Relaxed structures from a DFT study of F on O's site next to Mg on Si's site in SiO2 (P3221)

They can include metastable forms, forms that only their symmetry keeps from distorting, and reference structures, such as a clean host or a free molecule. Many lattices were held, and may come from another functional. Learned potentials proposed many of the starting structures, and made any amorphous part.

A supercell with the defect (1 F, 1 Mg, 47 O and 23 Si atoms, charge -1), relaxed in r2SCAN:
72
Lattice="0 -8.5203 -5.416 0 8.5203 -5.416 9.8384 0 -5.416" pbc="T T T"
O 8.193 0.599 -13.764
O 8.686 3.126 -13.259
O 6.467 -1.279 -13.072
Si 9.707 -4.218 -12.683
Si 7.315 -0.026 -12.555
Si 9.588 4.264 -12.567
O 8.774 -3.083 -12.011
O 6.325 1.091 -11.957
O 8.658 5.45 -12.002
O 5.683 3.605 -11.561
O 3.297 -0.583 -11.489
O 8.31 -0.549 -11.382
Si 6.195 2.267 -10.853
Si 3.824 -1.964 -10.832
Si 8.732 -1.999 -10.818
Si 8.722 6.534 -10.789
O 7.631 -6.07 -10.16
O 5.278 -1.73 -10.177
O 7.643 2.499 -10.168
O 2.737 2.595 -10.194
O 2.814 -2.45 -9.674
O 7.723 -2.509 -9.667
O 0.274 1.816 -9.679
O 5.18 1.777 -9.693
O 7.909 6 -9.504
Si 1.347 -2.202 -9.05
Si 8.66 -6.526 -9.003
Si 6.251 -2.31 -9.017
Si 8.67 1.982 -9.033
Si 3.733 2.054 -9.039
Si 6.382 6.272 -8.971
O 5.734 -3.724 -8.465
O 0.81 -3.586 -8.409
O 8.182 0.598 -8.358
O 3.155 0.691 -8.429
O 5.804 4.859 -8.382
O 3.856 -5.512 -7.949
O 1.303 -1.04 -7.937
O 8.791 3.134 -7.902
O 3.843 3.184 -7.886
O 6.343 -1.207 -7.834
Si 4.703 -4.281 -7.303
Si 7.245 -0.036 -7.195
Si 2.183 0.141 -7.229
Si 4.829 4.286 -7.239
O 3.737 -3.179 -6.774
O 1.168 1.362 -6.8
O 1.382 -7.363 -6.554
O 6.301 1.141 -6.636
O 3.903 5.447 -6.593
O 0.768 -4.847 -6.082
O 5.705 3.624 -6.052
O 8.18 -0.596 -5.999
O 2.954 -0.278 -5.939
O 0.636 3.715 -5.923
Mg 3.916 -1.807 -5.536
Si 1.218 2.272 -5.465
Si 1.291 -6.214 -5.418
Si 6.193 2.216 -5.437
O 0.408 6.754 -4.889
O 2.69 2.482 -4.841
O 0.364 -1.841 -4.741
O 5.546 -1.608 -4.699
O 5.153 1.658 -4.351
O 0.268 1.687 -4.29
F 2.728 -2.548 -4.034
Si 3.706 1.928 -3.706
Si 1.238 -2.283 -3.484
O 3.161 0.565 -3.029
O 0.752 -3.678 -2.877
O 1.339 -1.157 -2.357
Si 2.31 0.013 -1.785

A supercell with the defect (1 F, 1 Mg, 47 O and 23 Si atoms, charge -1), relaxed in HSE06:
72
Lattice="0 -8.5203 -5.416 0 8.5203 -5.416 9.8384 0 -5.416" pbc="T T T"
O 8.196 0.61 -13.755
O 8.692 3.132 -13.265
O 6.48 -1.273 -13.075
Si 9.712 -4.217 -12.685
Si 7.323 -0.025 -12.553
Si 9.592 4.263 -12.566
O 8.785 -3.091 -11.999
O 8.662 5.439 -11.991
O 6.334 1.082 -11.946
O 5.685 3.592 -11.573
O 3.302 -0.596 -11.496
O 8.318 -0.557 -11.389
Si 6.19 2.262 -10.854
Si 3.823 -1.971 -10.83
Si 8.731 -2.001 -10.817
Si 8.72 6.529 -10.789
O 5.265 -1.729 -10.163
O 7.626 2.5 -10.154
O 2.721 2.598 -10.182
O 7.613 -6.071 -10.146
O 2.804 -2.456 -9.686
O 7.712 -2.503 -9.678
O 0.256 1.821 -9.692
O 5.164 1.779 -9.707
O 7.901 6.002 -9.51
Si 1.346 -2.198 -9.053
Si 8.654 -6.52 -9.003
Si 6.249 -2.304 -9.017
Si 8.663 1.99 -9.032
Si 3.729 2.063 -9.039
Si 6.382 6.277 -8.967
O 5.744 -3.716 -8.459
O 0.81 -3.573 -8.403
O 3.161 0.706 -8.418
O 5.813 4.867 -8.371
O 8.186 0.611 -8.347
O 3.867 -5.502 -7.965
O 1.318 -1.032 -7.95
O 8.795 3.145 -7.911
O 3.851 3.196 -7.898
O 6.351 -1.2 -7.841
Si 4.713 -4.281 -7.308
Si 7.252 -0.036 -7.195
Si 2.19 0.142 -7.23
Si 4.837 4.286 -7.239
O 3.752 -3.185 -6.774
O 1.172 1.352 -6.792
O 6.31 1.132 -6.627
O 3.916 5.439 -6.584
O 1.392 -7.375 -6.54
O 0.773 -4.861 -6.098
O 5.706 3.61 -6.061
O 8.183 -0.608 -6.008
O 2.956 -0.289 -5.946
O 0.641 3.706 -5.933
Mg 3.922 -1.811 -5.543
Si 1.212 2.266 -5.465
Si 1.287 -6.219 -5.418
Si 6.188 2.208 -5.437
O 0.4 6.753 -4.883
O 2.674 2.476 -4.831
O 0.353 -1.838 -4.729
O 5.536 -1.608 -4.684
O 5.137 1.652 -4.365
O 0.25 1.69 -4.301
F 2.713 -2.561 -4.044
Si 3.701 1.931 -3.707
Si 1.236 -2.281 -3.483
O 3.165 0.576 -3.017
O 0.749 -3.667 -2.87
O 1.351 -1.153 -2.364
Si 2.317 0.01 -1.782

A supercell with the defect (1 F, 1 Mg, 47 O and 23 Si atoms, charge -1), relaxed in PBEsol:
72
Lattice="0 -8.5203 -5.416 0 8.5203 -5.416 9.8384 0 -5.416" pbc="T T T"
O 8.193 0.576 -13.78
O 8.667 3.114 -13.242
O 6.452 -1.296 -13.054
Si 9.696 -4.219 -12.681
Si 7.305 -0.028 -12.556
Si 9.582 4.263 -12.565
O 8.751 -3.074 -12.023
O 6.306 1.105 -11.98
O 8.648 5.463 -12.016
O 3.297 -0.562 -11.474
O 5.674 3.63 -11.54
O 8.302 -0.529 -11.364
Si 6.198 2.275 -10.856
Si 3.827 -1.958 -10.831
Si 8.73 -1.993 -10.815
Si 8.726 6.54 -10.785
O 7.655 -6.061 -10.178
O 5.293 -1.719 -10.187
O 7.663 2.508 -10.186
O 2.76 2.607 -10.214
O 2.829 -2.462 -9.66
O 0.297 1.806 -9.66
O 5.201 1.762 -9.677
O 7.738 -2.517 -9.645
O 7.927 5.987 -9.489
Si 8.667 -6.534 -9.002
Si 6.249 -2.319 -9.012
Si 1.35 -2.207 -9.044
Si 3.739 2.045 -9.042
Si 8.673 1.972 -9.034
Si 6.385 6.271 -8.977
O 5.729 -3.749 -8.48
O 3.149 0.67 -8.45
O 0.808 -3.607 -8.42
O 8.175 0.574 -8.375
O 5.793 4.844 -8.41
O 3.837 -5.528 -7.921
O 1.29 -1.053 -7.912
O 8.774 3.118 -7.884
O 3.829 3.169 -7.87
O 6.32 -1.223 -7.809
Si 4.689 -4.277 -7.3
Si 7.236 -0.039 -7.191
Si 2.179 0.145 -7.227
Si 4.823 4.288 -7.244
O 3.718 -3.158 -6.791
O 1.154 1.376 -6.816
O 6.284 1.152 -6.651
O 1.365 -7.35 -6.573
O 3.888 5.459 -6.61
O 0.762 -4.826 -6.061
O 8.183 -0.575 -5.983
O 5.711 3.647 -6.042
O 2.958 -0.247 -5.921
O 0.632 3.731 -5.904
Mg 3.932 -1.785 -5.549
Si 1.223 2.276 -5.464
Si 1.297 -6.207 -5.418
Si 6.2 2.225 -5.438
O 2.707 2.503 -4.851
O 0.424 6.766 -4.896
O 0.38 -1.832 -4.758
O 5.572 -1.583 -4.719
O 0.287 1.672 -4.275
O 5.173 1.656 -4.332
F 2.742 -2.557 -4.033
Si 3.708 1.924 -3.704
Si 1.242 -2.292 -3.487
O 3.158 0.542 -3.049
O 0.752 -3.702 -2.894
O 1.326 -1.171 -2.341
Si 2.303 0.013 -1.787

A supercell with the defect (1 F, 1 Mg, 47 O and 23 Si atoms, charge -1), relaxed in RPBE:
72
Lattice="0 -8.5203 -5.416 0 8.5203 -5.416 9.8384 0 -5.416" pbc="T T T"
O 8.178 0.565 -13.803
O 8.657 3.103 -13.233
O 6.424 -1.297 -13.048
Si 9.688 -4.225 -12.67
Si 7.288 -0.024 -12.564
Si 9.579 4.261 -12.566
O 8.731 -3.076 -12.022
O 6.29 1.122 -11.994
O 8.637 5.465 -12.02
O 3.295 -0.547 -11.464
O 5.679 3.658 -11.511
O 8.295 -0.518 -11.367
Si 6.206 2.285 -10.85
Si 3.821 -1.956 -10.83
Si 8.728 -1.985 -10.814
Si 8.722 6.545 -10.784
O 7.679 -6.037 -10.201
O 5.298 -1.718 -10.196
O 7.684 2.517 -10.197
O 2.779 2.608 -10.226
O 0.312 1.788 -9.655
O 5.223 1.754 -9.659
O 2.831 -2.469 -9.648
O 7.748 -2.512 -9.626
O 7.923 5.978 -9.485
Si 8.671 -6.537 -9.009
Si 6.246 -2.321 -9.007
Si 1.346 -2.214 -9.034
Si 3.745 2.032 -9.041
Si 8.681 1.965 -9.032
Si 6.373 6.273 -8.983
O 5.726 -3.76 -8.481
O 3.149 0.643 -8.472
O 0.803 -3.627 -8.423
O 8.174 0.553 -8.394
O 5.763 4.838 -8.436
O 3.837 -5.553 -7.889
O 1.276 -1.068 -7.886
O 3.81 3.149 -7.852
O 8.761 3.1 -7.859
O 6.29 -1.222 -7.796
Si 4.682 -4.281 -7.289
Si 7.227 -0.036 -7.195
Si 2.183 0.142 -7.226
Si 4.805 4.288 -7.248
O 3.692 -3.166 -6.798
O 1.16 1.383 -6.813
O 6.277 1.171 -6.668
O 1.358 -7.337 -6.597
O 3.859 5.462 -6.618
O 0.764 -4.81 -6.04
O 8.184 -0.561 -5.982
O 5.715 3.674 -6.04
O 2.982 -0.23 -5.925
O 0.645 3.748 -5.901
Mg 3.939 -1.786 -5.561
Si 1.24 2.288 -5.458
Si 1.305 -6.206 -5.42
Si 6.211 2.244 -5.444
O 0.424 6.778 -4.891
O 0.393 -1.82 -4.774
O 2.73 2.525 -4.847
O 5.582 -1.559 -4.73
O 0.31 1.673 -4.26
O 5.202 1.664 -4.319
F 2.755 -2.578 -4.028
Si 3.725 1.919 -3.698
Si 1.244 -2.299 -3.494
O 3.176 0.519 -3.064
O 0.746 -3.715 -2.911
O 1.318 -1.176 -2.341
Si 2.304 0.013 -1.795
